Relaxed structures: P6/mmm LaGa2(0001) on Fm-3m Al(111)

3 cells of LaGa2(0001) on 7 of Al(111), with [01-10] along [2-31]; the film is strained by +0.3% and +0.3% in the plane and −0.3% along its normal. The learned potential PET-MAD placed the film on the substrate, for up to three pairs of terminations. DFT then relaxed up to 6 Å on each side of the interface, with the rest of the substrate held and the rest of the film rigid, and the same atoms of each slab alone.

The interface (42 Al, 18 Ga and 9 La atoms), relaxed in r2SCAN+rVV10:
69
Lattice="-1.4063 7.3076 0 -5.6254 -4.8717 0 0 0 38.4" pbc="T T F"
Al -5.627 -1.633 6.809
Al -2.814 -1.633 6.809
Al -4.221 0.803 6.809
Al -1.408 0.803 6.809
Al -5.627 3.239 6.809
Al -2.814 3.239 6.809
Al -1.408 5.675 6.809
Al -5.624 -3.252 9.127
Al -4.217 -0.816 9.127
Al -1.405 -0.816 9.127
Al -5.624 1.62 9.127
Al -2.811 1.62 9.127
Al -4.217 4.056 9.127
Al -1.405 4.056 9.127
Al -4.219 -2.436 11.424
Al -5.625 0 11.424
Al -2.813 0 11.424
Al 0 0 11.424
Al -4.219 2.436 11.424
Al -1.406 2.436 11.424
Al -2.813 4.872 11.424
Al -5.625 -1.624 13.72
Al -2.813 -1.624 13.72
Al -4.219 0.812 13.72
Al -1.406 0.812 13.72
Al -5.625 3.248 13.72
Al -2.813 3.248 13.72
Al -1.406 5.684 13.72
Al -5.621 -3.25 15.969
Al -5.596 1.615 16.049
Al -2.836 1.603 16.045
Al -4.232 -0.786 16.054
Al -1.447 -0.84 16.086
Al -4.18 4.035 16.088
Al -1.408 4.102 16.076
Al -5.621 -4.853 18.189
Al -4.232 -2.445 18.208
Al -1.399 2.433 18.177
Al -5.615 -0.068 18.515
Al -2.756 0.049 18.489
Al -4.27 2.479 18.514
Al -2.807 4.891 18.656
La -3.688 -1.597 21.145
La -6.528 1.662 21.14
La -2.288 2.502 21.138
Ga -5.575 -3.203 23.274
Ga -6.039 -0.76 23.289
Ga -1.833 0.046 23.278
Ga -4.167 0.857 23.311
Ga -4.633 3.286 23.285
Ga -2.76 4.917 23.313
La -3.701 -1.58 25.542
La -6.512 1.672 25.543
La -2.292 2.48 25.541
Ga -5.575 -3.202 27.746
Ga -6.044 -0.766 27.746
Ga -1.825 0.046 27.746
Ga -4.169 0.858 27.746
Ga -4.638 3.294 27.746
Ga -2.762 4.918 27.746
La -3.693 -1.578 29.91
La -6.506 1.67 29.91
La -2.287 2.482 29.91
Ga -5.573 -3.21 31.79
Ga -6.041 -0.774 31.789
Ga -1.822 0.038 31.789
Ga -4.167 0.85 31.79
Ga -4.635 3.286 31.789
Ga -2.761 4.909 31.79

The strained slab of P6/mmm LaGa2(0001) alone (18 Ga and 9 La atoms), relaxed in r2SCAN+rVV10:
27
Lattice="-1.4063 7.3076 0 -5.6254 -4.8717 0 0 0 24" pbc="T T F"
La -3.698 -1.563 6.68
La -6.513 1.685 6.68
La -2.294 2.498 6.68
Ga -5.575 -3.187 8.612
Ga -4.169 0.873 8.612
Ga -2.762 4.933 8.607
Ga -6.045 -0.75 8.759
Ga -1.826 0.062 8.758
Ga -4.639 3.309 8.758
La -3.698 -1.563 10.981
La -6.51 1.685 10.98
La -2.291 2.497 10.98
Ga -5.575 -3.187 13.165
Ga -6.044 -0.751 13.165
Ga -1.825 0.061 13.165
Ga -4.169 0.873 13.165
Ga -4.638 3.309 13.165
Ga -2.763 4.933 13.165
La -3.694 -1.563 15.328
La -6.506 1.685 15.328
La -2.287 2.497 15.328
Ga -5.574 -3.195 17.208
Ga -6.041 -0.759 17.207
Ga -1.822 0.053 17.207
Ga -4.167 0.865 17.208
Ga -4.635 3.301 17.207
Ga -2.761 4.925 17.208

The interface (42 Al, 18 Ga and 9 La atoms), relaxed in r2SCAN+rVV10:
69
Lattice="-1.4063 7.3076 0 -5.6254 -4.8717 0 0 0 38.4" pbc="T T F"
Al -5.627 -1.633 6.889
Al -2.814 -1.633 6.889
Al -4.221 0.803 6.889
Al -1.408 0.803 6.889
Al -5.627 3.239 6.889
Al -2.814 3.239 6.889
Al -1.408 5.675 6.889
Al -5.624 -3.252 9.208
Al -4.217 -0.816 9.208
Al -1.405 -0.816 9.208
Al -5.624 1.62 9.208
Al -2.811 1.62 9.208
Al -4.217 4.056 9.208
Al -1.405 4.056 9.208
Al -4.219 -2.436 11.504
Al -5.625 0 11.504
Al -2.813 0 11.504
Al 0 0 11.504
Al -4.219 2.436 11.504
Al -1.406 2.436 11.504
Al -2.813 4.872 11.504
Al -5.625 -1.624 13.801
Al -2.813 -1.624 13.801
Al -4.219 0.812 13.801
Al -1.406 0.812 13.801
Al -5.625 3.248 13.801
Al -2.813 3.248 13.801
Al -1.406 5.684 13.801
Al -5.626 -3.248 16.103
Al -4.219 -0.81 16.147
Al -1.415 -0.831 16.106
Al -5.627 1.613 16.145
Al -2.819 1.625 16.144
Al -4.204 4.056 16.111
Al -1.424 4.071 16.107
Al -4.225 -2.473 18.389
Al -0.03 0.03 18.381
Al -1.369 2.458 18.381
Al -5.633 0.045 18.471
Al -2.846 -0.035 18.468
Al -4.169 2.429 18.475
Al -2.805 4.877 18.483
Ga -5.646 -3.258 20.755
Ga -4.239 0.8 20.823
Ga -6.611 1.555 20.837
Ga -2.399 2.476 20.838
Ga -3.714 -1.628 20.857
Ga -2.837 4.859 21.179
La -6.085 -0.839 22.962
La -1.902 0.026 22.961
La -4.74 3.211 22.961
Ga -5.65 -3.261 25.208
Ga -3.775 -1.637 25.208
Ga -4.244 0.799 25.208
Ga -6.588 1.611 25.208
Ga -2.369 2.423 25.208
Ga -2.837 4.859 25.208
La -6.111 -0.824 27.344
La -1.892 -0.012 27.344
La -4.705 3.236 27.344
Ga -3.772 -1.641 29.648
Ga -6.585 1.607 29.648
Ga -2.366 2.419 29.648
Ga -5.649 -3.264 29.681
Ga -4.242 0.796 29.681
Ga -2.836 4.856 29.681
La -6.117 -0.823 31.575
La -1.898 -0.011 31.575
La -4.711 3.236 31.575

The strained slab of P6/mmm LaGa2(0001) alone (18 Ga and 9 La atoms), relaxed in r2SCAN+rVV10:
27
Lattice="-1.4063 7.3076 0 -5.6254 -4.8717 0 0 0 24" pbc="T T F"
Ga -5.656 -3.271 6.651
Ga -3.781 -1.647 6.652
Ga -4.249 0.789 6.651
Ga -6.594 1.601 6.652
Ga -2.375 2.413 6.652
Ga -2.843 4.849 6.651
La -6.124 -0.834 8.56
La -1.905 -0.022 8.56
La -4.718 3.225 8.56
Ga -5.657 -3.27 10.854
Ga -3.782 -1.646 10.854
Ga -4.251 0.789 10.854
Ga -6.595 1.601 10.854
Ga -2.376 2.413 10.854
Ga -2.844 4.849 10.854
La -6.118 -0.834 12.99
La -1.899 -0.022 12.99
La -4.711 3.226 12.99
Ga -5.655 -3.274 15.328
Ga -3.779 -1.651 15.295
Ga -4.249 0.786 15.328
Ga -6.592 1.597 15.295
Ga -2.373 2.409 15.295
Ga -2.843 4.846 15.328
La -6.124 -0.833 17.222
La -1.905 -0.021 17.222
La -4.718 3.227 17.222
